Relaxed structures from a DFT study of these cases:
- MoO2Cl2 adsorbed on a full inhibitor layer of butanethiol (bound by BuSH → C4H9S* + ½ H2; 6.1 per nm²) on bare Co(0001)
- the reaction [C4H9S]* + MoO2Cl2 → Cl* + [C4H9S]MoO2Cl at a full inhibitor layer of butanethiol (bound by BuSH → C4H9S* + ½ H2; 6.1 per nm²) on bare Co(0001)
- the reaction MoO2Cl2 → MoOCl2* + O* at a full inhibitor layer of butanethiol (bound by BuSH → C4H9S* + ½ H2; 6.1 per nm²) on bare Co(0001)
- MoO2Cl2 adsorbed on a full inhibitor layer of butanethiol (bound by BuSH → C4H9S* + ½ H2; 6.1 per nm²), less one molecule per cell, on bare Co(0001)
- the reaction [C4H9S]* + MoO2Cl2 → Cl* + [C4H9S]MoO2Cl* at a full inhibitor layer of butanethiol (bound by BuSH → C4H9S* + ½ H2; 6.1 per nm²), less one molecule per cell, on bare Co(0001)

They can include metastable forms and reference structures, such as a clean host or a free molecule. Learned potentials proposed many of the starting structures, and made any amorphous part.

A slab (C32Cl2Co112H72MoO2S8, net moment 200.7 μB), relaxed in r2SCAN+rVV10 with the first 56 atoms held:
229
Lattice="13.0347 0 0 -6.5174 11.2884 0 0 0 30" pbc="T T F"
Co 3.724 0.537 6
Co 10.242 0.537 6
Co -0.466 1.344 6
Co 6.052 1.344 6
Co 1.862 2.15 6
Co 8.38 2.15 6
Co 4.19 2.957 6
Co 10.707 2.957 6
Co 0 3.763 6
Co 6.517 3.763 6
Co 2.328 4.569 6
Co 8.845 4.569 6
Co -1.862 5.375 6
Co 4.655 5.375 6
Co 0.465 6.182 6
Co 6.983 6.182 6
Co -3.724 6.988 6
Co 2.793 6.988 6
Co -1.397 7.794 6
Co 5.121 7.794 6
Co 0.931 8.601 6
Co 7.448 8.601 6
Co -3.259 9.407 6
Co 3.259 9.407 6
Co -0.931 10.213 6
Co 5.586 10.213 6
Co -5.121 11.02 6
Co 1.397 11.02 6
Co 5.121 0.269 8.001
Co 11.638 0.269 8.001
Co 0.931 1.075 8.001
Co 7.448 1.075 8.001
Co 3.259 1.881 8.001
Co 9.776 1.881 8.001
Co -0.931 2.688 8.001
Co 5.586 2.688 8.001
Co 1.397 3.494 8.001
Co 7.914 3.494 8.001
Co 3.724 4.3 8.001
Co 10.242 4.3 8.001
Co -0.465 5.107 8.001
Co 6.052 5.107 8.001
Co 1.862 5.913 8.001
Co 8.38 5.913 8.001
Co -2.328 6.719 8.001
Co 4.19 6.719 8.001
Co 0 7.526 8.001
Co 6.517 7.526 8.001
Co -4.19 8.332 8.001
Co 2.328 8.332 8.001
Co -1.862 9.138 8.001
Co 4.655 9.138 8.001
Co 0.466 9.945 8.001
Co 6.983 9.945 8.001
Co -3.724 10.751 8.001
Co 2.793 10.751 8.001
Co 10.241 0.535 10.038
Co -0.45 1.362 10.048
Co 4.199 2.97 10.049
Co 0.018 3.778 10.043
Co -3.72 6.997 10.049
Co 5.124 7.78 10.018
Co 0.967 8.576 10.043
Co -0.97 10.222 10.016
Co 3.724 0.548 10.055
Co 6.061 1.34 10.063
Co 8.366 2.137 10.089
Co 1.881 2.157 10.068
Co 10.714 2.959 10.056
Co 6.532 3.773 10.055
Co 2.342 4.578 10.067
Co 8.851 4.569 10.058
Co -1.859 5.383 10.052
Co 4.665 5.382 10.086
Co 0.478 6.192 10.067
Co 6.977 6.194 10.066
Co 2.802 7.01 10.116
Co -1.386 7.817 10.093
Co 7.439 8.624 10.097
Co -3.26 9.401 10.069
Co 3.243 9.409 10.07
Co 5.611 10.211 10.062
Co -5.132 11.018 10.074
Co 1.394 11.024 10.085
Co 11.636 0.317 11.928
Co 4.652 9.094 11.948
Co 0.384 9.871 11.873
Co 5.156 0.288 12.012
Co 0.974 1.088 12.013
Co 3.283 1.91 11.994
Co 9.801 1.926 11.991
Co -0.918 2.721 11.989
Co 5.601 2.683 11.976
Co 1.384 3.475 12.026
Co 7.9 3.464 11.998
Co 3.747 4.305 12.041
Co 10.233 4.322 12.012
Co 6.091 5.042 12.042
Co -0.45 5.095 11.982
Co 1.859 5.886 12.016
Co 8.384 5.93 11.989
Co -2.363 6.717 12
Co 4.211 6.739 12.034
Co 6.518 7.555 12.011
Co -4.168 8.31 11.992
Co -3.713 10.764 11.967
Co 7.488 1.018 12.141
Co -0.017 7.494 12.053
Co 2.324 8.356 12.126
Co -1.842 9.186 12.094
Co 2.833 10.802 12.066
Co 6.99 9.973 12.227
S -0.952 6.293 13.726
S 5.237 10.199 13.729
O 8.585 0.234 13.792
S 4.804 1.648 13.772
S 0.5 2.342 13.796
S 9.413 3.241 13.76
S 3.331 5.641 13.753
S 6.977 6.249 13.794
S -4.406 9.725 13.76
Mo 1.253 9.91 14.092
O 2.334 8.53 14.158
Cl -1.134 9.51 14.495
H 10.874 1.762 14.978
H 8.92 5.426 14.966
H 6.833 1.565 15.073
H 1.786 3.911 15.099
H 8.771 7.191 15.076
H 3.015 0.085 15.222
C 5.885 2.085 15.223
H 6.069 3.161 15.155
C 8.227 6.247 15.165
H 4.649 8.449 15.215
H 2.386 2.258 15.254
C 10.346 2.678 15.254
C 1.487 2.878 15.273
H 6.377 8.853 15.333
C 5.367 9.266 15.315
C -4.329 10.67 15.347
H -1.954 3.471 15.414
C 4.029 5.3 15.43
H 0.47 5.43 15.4
H 5.073 5.607 15.351
C -0.122 6.346 15.373
H 0.558 7.198 15.367
H -5.271 11.226 15.377
H 3.992 4.216 15.564
H 8.868 1.559 16.326
H 3.251 7.101 16.328
H -1.72 7.311 16.426
H 4.041 10.537 16.421
H 5.083 0.592 16.525
C 5.213 1.68 16.517
C 9.444 2.48 16.455
H 8.721 3.302 16.526
H 6.955 5.156 16.507
H -1.789 5.552 16.472
C 3.303 6.028 16.544
C 7.525 6.093 16.5
C -1.106 6.409 16.52
H -3.157 9.297 16.5
C 5.062 10.148 16.507
Cl 1.155 10.26 16.514
H 5.736 11.013 16.514
H 0.248 1.714 16.591
H 4.214 2.13 16.571
C 0.695 2.714 16.556
H -0.144 3.418 16.564
H 2.265 5.688 16.597
H 6.792 6.899 16.623
H -4.89 8.998 16.586
C -4.134 9.79 16.563
H 9.194 5.266 17.574
H -3.937 7.01 17.648
H 7.014 1.638 17.664
H 11.005 1.607 17.651
C 6.028 2.1 17.734
C 10.268 2.412 17.739
H 6.185 3.186 17.709
C 8.491 6.099 17.678
H 3.021 0.142 17.792
H 2.378 2.217 17.794
C 1.551 2.932 17.799
H 10.846 3.34 17.839
H 2.009 3.924 17.757
H 4.565 8.484 17.762
C 5.203 9.371 17.813
C -4.218 10.61 17.848
H 0.303 5.543 17.887
C 3.992 5.785 17.887
H 4.991 6.227 17.861
C -0.36 6.415 17.852
H 0.288 7.297 17.888
H 6.233 9.006 17.912
H -5.21 11.073 17.914
H 4.147 4.707 18.028
H 8.869 1.262 18.931
H 2.97 7.404 18.916
C 5.369 1.699 19.045
C 9.425 2.2 18.988
C 7.77 5.999 19.016
C 4.826 10.198 19.033
H 3.79 10.537 18.96
H 5.235 0.615 19.092
C 0.759 2.787 19.092
H 8.699 3.009 19.114
H -0.052 3.517 19.144
H 7.178 5.082 19.076
H -1.903 5.493 19.074
C 3.206 6.347 19.065
C -1.28 6.392 19.065
H -1.949 7.254 19.069
H -2.935 9.37 19.071
C -3.945 9.785 19.096
H 5.46 11.084 19.121
H 0.31 1.793 19.166
H 4.384 2.163 19.156
H 2.258 5.82 19.194
H 7.084 6.84 19.156
H -4.647 8.951 19.183
H 5.975 1.996 19.904
H 10.049 2.166 19.884
H 8.475 6 19.85
H 1.397 2.931 19.966
H 3.768 6.255 19.996
H -0.706 6.41 19.994
H 4.929 9.621 19.955
H -4.033 10.391 20

A slab (C32Co112H72S8, net moment 200.8 μB), relaxed in r2SCAN+rVV10 with the first 56 atoms held:
224
Lattice="13.0347 0 0 -6.5174 11.2884 0 0 0 27.5" pbc="T T F"
Co 3.724 0.537 6
Co 10.242 0.537 6
Co -0.466 1.344 6
Co 6.052 1.344 6
Co 1.862 2.15 6
Co 8.38 2.15 6
Co 4.19 2.957 6
Co 10.707 2.957 6
Co 0 3.763 6
Co 6.517 3.763 6
Co 2.328 4.569 6
Co 8.845 4.569 6
Co -1.862 5.375 6
Co 4.655 5.375 6
Co 0.465 6.182 6
Co 6.983 6.182 6
Co -3.724 6.988 6
Co 2.793 6.988 6
Co -1.397 7.794 6
Co 5.121 7.794 6
Co 0.931 8.601 6
Co 7.448 8.601 6
Co -3.259 9.407 6
Co 3.259 9.407 6
Co -0.931 10.213 6
Co 5.586 10.213 6
Co -5.121 11.02 6
Co 1.397 11.02 6
Co 5.121 0.269 8.001
Co 11.638 0.269 8.001
Co 0.931 1.075 8.001
Co 7.448 1.075 8.001
Co 3.259 1.881 8.001
Co 9.776 1.881 8.001
Co -0.931 2.688 8.001
Co 5.586 2.688 8.001
Co 1.397 3.494 8.001
Co 7.914 3.494 8.001
Co 3.724 4.3 8.001
Co 10.242 4.3 8.001
Co -0.465 5.107 8.001
Co 6.052 5.107 8.001
Co 1.862 5.913 8.001
Co 8.38 5.913 8.001
Co -2.328 6.719 8.001
Co 4.19 6.719 8.001
Co 0 7.526 8.001
Co 6.517 7.526 8.001
Co -4.19 8.332 8.001
Co 2.328 8.332 8.001
Co -1.862 9.138 8.001
Co 4.655 9.138 8.001
Co 0.466 9.945 8.001
Co 6.983 9.945 8.001
Co -3.724 10.751 8.001
Co 2.793 10.751 8.001
Co 10.256 0.546 10.046
Co 5.13 7.789 10.034
Co 0.932 8.593 10.044
Co -3.254 9.413 10.046
Co 3.275 9.409 10.034
Co -0.917 10.229 10.043
Co 1.417 11.015 10.044
Co 3.742 0.547 10.064
Co 6.06 1.35 10.06
Co -0.452 1.364 10.067
Co 1.885 2.155 10.066
Co 8.391 2.163 10.059
Co 4.205 2.978 10.071
Co 10.717 2.97 10.071
Co 0.009 3.786 10.065
Co 6.533 3.771 10.07
Co 2.342 4.567 10.079
Co 8.854 4.581 10.072
Co -1.858 5.38 10.09
Co 4.67 5.378 10.091
Co 0.483 6.184 10.07
Co 6.976 6.199 10.062
Co -3.721 7.004 10.052
Co 2.807 6.983 10.067
Co -1.391 7.796 10.051
Co 7.444 8.63 10.097
Co 5.614 10.217 10.093
Co -5.126 11.022 10.09
Co 7.479 1.043 11.946
Co 2.31 8.345 11.942
Co -1.829 9.171 11.937
Co 11.646 0.318 11.971
Co 0.982 1.097 12.015
Co 3.288 1.919 11.998
Co 9.787 1.857 12.007
Co -0.925 2.738 12.011
Co 5.582 2.67 12.017
Co 1.374 3.477 12.022
Co 7.892 3.472 12
Co 6.088 5.046 12.043
Co -0.454 5.142 12.042
Co 1.849 5.907 12.001
Co 8.395 5.943 11.99
Co -2.339 6.743 12.032
Co 4.208 6.755 12.017
Co -0.024 7.526 12.008
Co 6.533 7.567 12.009
Co -4.154 8.333 11.978
Co 4.633 9.1 11.987
Co 0.492 9.924 11.959
Co 2.807 10.739 11.973
Co -3.694 10.76 11.978
Co 5.172 0.244 12.053
Co 3.729 4.338 12.075
Co 10.208 4.296 12.051
Co 6.984 9.973 12.27
S 4.74 1.537 13.798
S 0.392 2.318 13.807
S 9.381 3.108 13.772
S 3.287 5.77 13.769
S 6.92 6.267 13.805
S -4.368 9.803 13.815
S 5.135 10.173 13.811
S -1.165 6.264 13.87
H 8.959 5.458 14.838
H 0.767 7.41 14.831
H -0.668 8.458 14.799
H 6.798 1.563 15.044
H 1.222 4.239 15.029
H 8.775 7.213 14.992
C -0.308 7.451 15.029
H 11.121 2.221 15.138
H 5.982 3.131 15.131
C 8.258 6.255 15.089
H 2.676 0.405 15.183
C 5.835 2.05 15.209
H 2.294 2.822 15.152
C 1.257 3.162 15.215
H 4.982 8.27 15.236
H 5.04 5.477 15.343
H 6.587 8.996 15.331
C 5.518 9.214 15.347
C 10.318 2.927 15.355
C 3.965 5.304 15.424
C -4.456 10.808 15.363
H 10.76 3.911 15.548
H 3.788 4.234 15.549
H -5.498 11.119 15.456
H 9.018 1.477 16.252
C -0.65 7.037 16.447
H 3.484 7.178 16.368
H -2.918 9.753 16.429
H 5.085 0.551 16.549
C 5.19 1.644 16.52
C 9.443 2.458 16.5
C 0.615 2.787 16.54
H 7.114 5.104 16.495
C 3.342 6.106 16.549
C 7.651 6.061 16.466
H -1.739 6.98 16.548
H 0.489 1.699 16.592
H 4.17 2.048 16.56
H 8.596 3.142 16.631
H -0.387 3.218 16.592
H 2.258 5.945 16.564
H -0.276 6.02 16.628
H -4.52 9.065 16.619
C -3.976 10.016 16.562
C 5.099 9.98 16.586
H 4.014 10.14 16.572
H 5.553 10.979 16.573
H 6.903 6.841 16.653
H -0.473 8.994 17.329
H 9.462 5.323 17.365
H 0.995 8.04 17.413
H -3.808 7.047 17.549
C -0.095 7.98 17.509
C 8.702 6.086 17.571
H 6.982 1.697 17.693
H 11.084 1.68 17.651
C 5.977 2.123 17.732
H 2.44 2.85 17.675
H 6.102 3.211 17.669
C 1.425 3.257 17.742
H 1.531 4.345 17.7
H 2.882 0.451 17.807
C 10.24 2.363 17.799
C 3.947 5.722 17.899
H 5.014 5.972 17.897
H 5.056 8.252 17.865
H 6.585 9.099 17.87
C 5.5 9.252 17.866
C -4.166 10.783 17.866
H 10.679 3.344 18.019
H 3.896 4.634 18.02
H -5.227 11.033 17.98
H 8.969 0.92 18.805
C 8.097 5.861 18.949
C -0.472 7.522 18.912
C 9.415 1.9 18.992
H 7.587 4.894 19
H -1.557 7.515 19.042
H 3.263 7.487 18.97
H -2.627 9.75 18.988
H 5.195 0.673 19.142
H 0.682 1.777 19.144
C 5.316 1.756 19.053
H 4.323 2.205 19.14
C 0.798 2.862 19.071
H 2.205 6.091 19.135
C 3.251 6.399 19.073
H -0.117 6.504 19.095
C -3.688 9.999 19.079
C 5.081 10.002 19.123
H 8.604 2.599 19.206
H -0.194 3.307 19.184
H 7.357 6.632 19.182
H -4.237 9.058 19.18
H 3.997 10.134 19.157
H 5.531 10.999 19.152
H 8.858 5.879 19.732
H -0.044 8.165 19.683
H 10.031 1.817 19.89
H 5.91 2.095 19.905
H 1.41 3.19 19.915
H 3.73 6.149 20.022
H 5.383 9.472 20.028
H -3.82 10.565 20.003

A slab (C32Co112H72S8, net moment 200.6 μB), relaxed in r2SCAN+rVV10 with the first 56 atoms held:
224
Lattice="13.0347 0 0 -6.5174 11.2884 0 0 0 27.5" pbc="T T F"
Co 3.724 0.537 6
Co 10.242 0.537 6
Co -0.466 1.344 6
Co 6.052 1.344 6
Co 1.862 2.15 6
Co 8.38 2.15 6
Co 4.19 2.957 6
Co 10.707 2.957 6
Co 0 3.763 6
Co 6.517 3.763 6
Co 2.328 4.569 6
Co 8.845 4.569 6
Co -1.862 5.375 6
Co 4.655 5.375 6
Co 0.465 6.182 6
Co 6.983 6.182 6
Co -3.724 6.988 6
Co 2.793 6.988 6
Co -1.397 7.794 6
Co 5.121 7.794 6
Co 0.931 8.601 6
Co 7.448 8.601 6
Co -3.259 9.407 6
Co 3.259 9.407 6
Co -0.931 10.213 6
Co 5.586 10.213 6
Co -5.121 11.02 6
Co 1.397 11.02 6
Co 5.121 0.269 8.001
Co 11.638 0.269 8.001
Co 0.931 1.075 8.001
Co 7.448 1.075 8.001
Co 3.259 1.881 8.001
Co 9.776 1.881 8.001
Co -0.931 2.688 8.001
Co 5.586 2.688 8.001
Co 1.397 3.494 8.001
Co 7.914 3.494 8.001
Co 3.724 4.3 8.001
Co 10.242 4.3 8.001
Co -0.465 5.107 8.001
Co 6.052 5.107 8.001
Co 1.862 5.913 8.001
Co 8.38 5.913 8.001
Co -2.328 6.719 8.001
Co 4.19 6.719 8.001
Co 0 7.526 8.001
Co 6.517 7.526 8.001
Co -4.19 8.332 8.001
Co 2.328 8.332 8.001
Co -1.862 9.138 8.001
Co 4.655 9.138 8.001
Co 0.466 9.945 8.001
Co 6.983 9.945 8.001
Co -3.724 10.751 8.001
Co 2.793 10.751 8.001
Co 10.72 2.956 10.045
Co 2.317 4.578 10.049
Co 0.93 8.602 10.039
Co 3.271 9.412 10.04
Co 1.406 11.045 10.041
Co 3.732 0.546 10.083
Co 10.264 0.543 10.054
Co -0.454 1.342 10.092
Co 6.069 1.351 10.069
Co 1.871 2.151 10.057
Co 8.394 2.164 10.09
Co 4.194 2.967 10.057
Co -0.007 3.774 10.056
Co 6.525 3.773 10.059
Co 8.843 4.584 10.053
Co -1.856 5.393 10.061
Co 4.668 5.387 10.061
Co 0.467 6.202 10.087
Co 6.992 6.184 10.07
Co -3.714 7.003 10.061
Co 2.8 6.984 10.064
Co -1.395 7.812 10.101
Co 5.126 7.802 10.06
Co 7.46 8.601 10.07
Co -3.245 9.4 10.086
Co -0.935 10.231 10.071
Co 5.601 10.202 10.074
Co -5.109 11.02 10.067
Co 10.234 4.296 11.931
Co 0.504 9.97 11.941
Co 2.785 10.744 11.943
Co 5.188 0.299 12.032
Co 11.644 0.254 12.029
Co 0.99 1.068 12.019
Co 9.856 1.849 12.027
Co 3.268 1.897 12.021
Co -0.949 2.696 12.027
Co 5.576 2.696 12
Co 1.368 3.484 11.997
Co 7.897 3.512 12
Co 3.71 4.301 11.954
Co -0.451 5.108 12.021
Co 6.031 5.098 12.024
Co 1.885 5.887 12.036
Co 8.424 5.945 12.029
Co -2.331 6.706 12.029
Co 4.186 6.746 12.011
Co 6.508 7.52 11.984
Co -4.211 8.336 12.037
Co 2.304 8.348 11.951
Co 4.589 9.117 12.027
Co 7.014 9.964 12.022
Co -3.711 10.751 12.014
Co 7.492 1.079 12.066
Co 0.022 7.598 12.059
Co -1.805 9.218 12.086
S -0.904 6.456 13.709
S 4.58 1.676 13.8
S 8.55 2.157 13.783
S 0.422 2.4 13.761
S 3.275 5.845 13.804
S 5.61 9.928 13.8
S 7.198 5.646 13.855
S -3.275 9.22 13.868
H 0.347 11.193 14.685
H 10.747 0.377 14.795
H 1.966 10.544 14.787
H 2.837 0.084 14.942
H 7.37 7.826 14.913
H 4.528 3.764 15.002
H 5.706 7.204 14.964
H 2.898 7.868 15.045
H -5.102 10.305 14.977
H 6.127 3.028 15.069
H 2.167 3.323 15.128
H 0.75 4.389 15.07
H 1.506 6.77 15.135
C 6.758 6.942 15.107
C -4.022 10.353 15.139
C 5.087 11.091 15.146
C 5.06 2.825 15.177
C 1.078 3.355 15.208
H 9.815 5.189 15.217
C 2.592 6.831 15.215
H 12.442 0.49 15.275
C 1.246 11.186 15.313
C 8.298 1.304 15.417
H -1.743 4.267 15.4
C -1.466 6.403 15.459
H -2.045 7.319 15.612
C -2.271 5.157 15.765
H 9.264 1.351 15.92
H -0.737 9.428 15.857
H 7.607 1.948 15.968
H 0.765 8.544 15.971
H -0.56 6.455 16.071
H 3.923 9.675 16.283
C 4.821 10.293 16.411
H 3.611 2.048 16.549
C 4.698 2.188 16.505
H -0.526 2.735 16.49
C 0.57 2.749 16.5
H 8.088 6.066 16.532
C 3.112 6.272 16.525
C 7.031 6.344 16.476
H 4.203 6.356 16.545
C 0.143 9.274 16.487
C -3.633 9.88 16.529
H 5.131 1.182 16.56
H 0.889 1.702 16.556
H 2.89 5.201 16.565
H 6.465 5.41 16.58
H -3.854 8.809 16.626
H 5.65 9.593 16.558
H -2.552 9.982 16.666
C 0.899 10.58 16.671
H 8.715 3.853 17.108
H 6.807 0.001 17.244
H 10.182 2.907 17.348
C -2.519 5.042 17.268
H 1.81 10.419 17.261
H -0.179 8.841 17.438
H 7.256 8.205 17.537
H -5.433 10.577 17.49
H 2.421 0.422 17.558
H 10.314 0.512 17.573
C 9.673 3.831 17.634
H -3.006 5.958 17.623
C 6.698 7.269 17.642
H 5.64 7.548 17.603
C -4.348 10.647 17.637
H 12.059 0.56 17.708
C 5.152 3.005 17.71
H 6.241 3.135 17.673
C 1.056 3.49 17.74
H 4.726 4.013 17.65
H 0.764 4.545 17.671
H 1.428 6.842 17.739
H 2.705 8.035 17.691
C 4.686 11.167 17.656
H 2.151 3.482 17.761
H -1.556 4.995 17.791
C 2.518 6.957 17.752
H 9.471 3.786 18.707
H 3.749 9.675 18.928
C 4.612 10.345 18.936
C 4.756 2.35 19.027
H -0.581 2.92 19.043
C 0.512 2.887 19.028
C 7.016 6.624 18.985
C -3.975 10.138 19.023
H 5.2 1.355 19.116
H 0.812 1.84 19.126
H 3.671 2.231 19.097
H 2.877 5.335 19.147
H 6.472 5.683 19.102
C 3.081 6.405 19.055
H 8.081 6.395 19.065
H 4.164 6.538 19.103
H -4.23 9.081 19.134
H 5.506 9.727 19.053
H -2.9 10.238 19.195
H 6.747 7.273 19.821
H -4.492 10.691 19.809
H 4.529 10.985 19.817
H 5.082 2.941 19.886
H 0.876 3.423 19.907
H 2.646 6.904 19.924

A slab (C32Co112H72S8, net moment 200.6 μB), relaxed in r2SCAN+rVV10 with the first 56 atoms held:
224
Lattice="13.0347 0 0 -6.5174 11.2884 0 0 0 27.5" pbc="T T F"
Co 3.724 0.537 6
Co 10.242 0.537 6
Co -0.466 1.344 6
Co 6.052 1.344 6
Co 1.862 2.15 6
Co 8.38 2.15 6
Co 4.19 2.957 6
Co 10.707 2.957 6
Co 0 3.763 6
Co 6.517 3.763 6
Co 2.328 4.569 6
Co 8.845 4.569 6
Co -1.862 5.375 6
Co 4.655 5.375 6
Co 0.465 6.182 6
Co 6.983 6.182 6
Co -3.724 6.988 6
Co 2.793 6.988 6
Co -1.397 7.794 6
Co 5.121 7.794 6
Co 0.931 8.601 6
Co 7.448 8.601 6
Co -3.259 9.407 6
Co 3.259 9.407 6
Co -0.931 10.213 6
Co 5.586 10.213 6
Co -5.121 11.02 6
Co 1.397 11.02 6
Co 5.121 0.269 8.001
Co 11.638 0.269 8.001
Co 0.931 1.075 8.001
Co 7.448 1.075 8.001
Co 3.259 1.881 8.001
Co 9.776 1.881 8.001
Co -0.931 2.688 8.001
Co 5.586 2.688 8.001
Co 1.397 3.494 8.001
Co 7.914 3.494 8.001
Co 3.724 4.3 8.001
Co 10.242 4.3 8.001
Co -0.465 5.107 8.001
Co 6.052 5.107 8.001
Co 1.862 5.913 8.001
Co 8.38 5.913 8.001
Co -2.328 6.719 8.001
Co 4.19 6.719 8.001
Co 0 7.526 8.001
Co 6.517 7.526 8.001
Co -4.19 8.332 8.001
Co 2.328 8.332 8.001
Co -1.862 9.138 8.001
Co 4.655 9.138 8.001
Co 0.466 9.945 8.001
Co 6.983 9.945 8.001
Co -3.724 10.751 8.001
Co 2.793 10.751 8.001
Co 10.727 2.956 10.042
Co 8.835 4.588 10.045
Co -0.927 10.214 10.045
Co 1.412 11.038 10.037
Co 3.73 0.545 10.05
Co 10.263 0.547 10.053
Co -0.45 1.344 10.09
Co 6.072 1.363 10.051
Co 1.881 2.149 10.072
Co 8.4 2.173 10.079
Co 4.194 2.967 10.078
Co 0.007 3.773 10.065
Co 6.528 3.78 10.062
Co 2.334 4.569 10.061
Co -1.858 5.391 10.07
Co 4.654 5.388 10.061
Co 0.475 6.19 10.07
Co 6.983 6.199 10.082
Co -3.718 7.006 10.054
Co 2.785 7 10.087
Co -1.393 7.808 10.086
Co 5.122 7.805 10.06
Co 0.939 8.595 10.061
Co 7.447 8.608 10.074
Co -3.244 9.399 10.081
Co 3.259 9.406 10.059
Co 5.595 10.204 10.075
Co -5.114 11.022 10.07
Co 5.168 0.277 11.939
Co 10.225 4.3 11.928
Co 0.5 9.945 11.944
Co 2.784 10.771 11.944
Co 11.613 0.282 12.027
Co 0.988 1.075 12.022
Co 7.446 1.065 11.988
Co 3.312 1.816 12.038
Co 9.819 1.887 12.027
Co -0.943 2.706 12.024
Co 5.618 2.693 12.013
Co 1.393 3.466 12.009
Co 7.924 3.506 12.034
Co 3.746 4.321 12.018
Co -0.436 5.112 12.005
Co 6.034 5.102 11.992
Co 1.886 5.84 12.021
Co 8.417 5.941 12.015
Co -2.361 6.736 12.017
Co 4.187 6.741 12.01
Co -0.025 7.524 12.037
Co 6.496 7.536 12.032
Co -4.231 8.359 12.029
Co 4.613 9.135 12.019
Co 7.008 9.994 12.031
Co -3.702 10.762 11.999
Co 2.307 8.387 12.056
Co -1.783 9.211 12.065
S 0.376 2.404 13.782
S 4.128 2.985 13.797
S 7.104 6.216 13.785
S -1.07 6.397 13.771
S 2.656 6.994 13.779
S -3.217 9.345 13.806
S 5.567 9.983 13.819
S 8.693 2.444 13.861
H 2.958 0.273 14.79
H 10.7 3.3 14.912
H 9.391 4.504 14.928
H 11.611 0.773 15
H 6.1 3.612 15.041
H 3.698 10.958 14.989
H 5.852 1.858 15.069
C 9.634 3.452 15.109
H 1.961 3.681 15.081
H 0.329 4.391 15.116
H 4.276 5.792 15.082
H 4.582 7.544 15.114
H -0.891 8.383 15.103
C -3.758 10.541 15.127
C 4.777 11.025 15.143
C 5.355 2.824 15.182
C 0.898 3.462 15.213
C 3.812 6.773 15.208
H 8.565 7.491 15.174
H -4.841 10.406 15.194
C 7.521 7.195 15.299
C -0.589 7.348 15.278
H 0.5 7.299 15.33
H 6.902 8.097 15.27
H -2.34 6.849 16.419
C -3.05 10.202 16.429
H -2.001 10.519 16.37
H 1.157 1.776 16.512
H 3.825 2.183 16.54
C 0.615 2.729 16.509
C 4.609 2.948 16.498
C 9.227 2.987 16.495
H 4.09 3.913 16.526
H -1.052 5.673 16.538
H 2.214 6.144 16.494
C -1.251 6.75 16.505
C 3.021 6.888 16.5
H 2.535 7.871 16.536
H 4.975 9.405 16.536
C 5.212 10.475 16.49
H 9.407 1.91 16.575
H -0.449 2.47 16.55
H 8.146 3.119 16.611
H 7.952 5.516 16.566
H 6.274 6.023 16.598
C 7.302 6.398 16.566
H -3.036 9.113 16.559
H 6.303 10.551 16.571
H 2.76 0.629 17.532
H -2.002 3.601 17.503
H 11.312 0.963 17.629
C 9.95 3.71 17.627
H 9.754 4.786 17.561
H 3.481 11.091 17.611
H 6.052 1.865 17.669
C 5.516 2.82 17.717
C 0.992 3.54 17.745
H 6.281 3.605 17.682
H 2.061 3.773 17.713
H 0.47 4.504 17.721
H 4.357 5.717 17.713
H -4.757 10.488 17.7
C -3.716 10.829 17.65
C 4.571 11.18 17.679
C 3.868 6.696 17.753
C 7.58 7.249 17.803
H 0.329 7.301 17.849
C -0.76 7.398 17.795
H 4.677 7.433 17.769
H 8.608 7.628 17.75
H 6.933 8.134 17.784
H -0.968 8.473 17.765
C -3.001 10.48 18.948
H -1.962 10.821 18.928
C 0.662 2.806 19.039
C 4.747 2.92 19.029
C 9.529 3.19 18.996
H 2.254 6.046 19.048
C -1.391 6.781 19.037
C 3.044 6.802 19.03
H -2.481 6.871 19.013
C 5.06 10.615 19.007
H 1.174 1.841 19.081
H 3.984 2.14 19.098
H 9.787 2.134 19.108
H -0.411 2.61 19.117
H 8.448 3.277 19.131
H 4.239 3.884 19.117
H -1.155 5.715 19.106
C 7.381 6.487 19.106
H 2.565 7.781 19.108
H -2.991 9.399 19.11
H 4.815 9.553 19.095
H 6.145 10.712 19.095
H 8.055 5.629 19.164
H 6.358 6.108 19.187
H 10.014 3.743 19.804
H -3.486 10.941 19.811
H 5.41 2.815 19.891
H 0.961 3.382 19.917
H 3.662 6.661 19.92
H -1.035 7.263 19.95
H 4.61 11.132 19.857
H 7.572 7.121 19.974
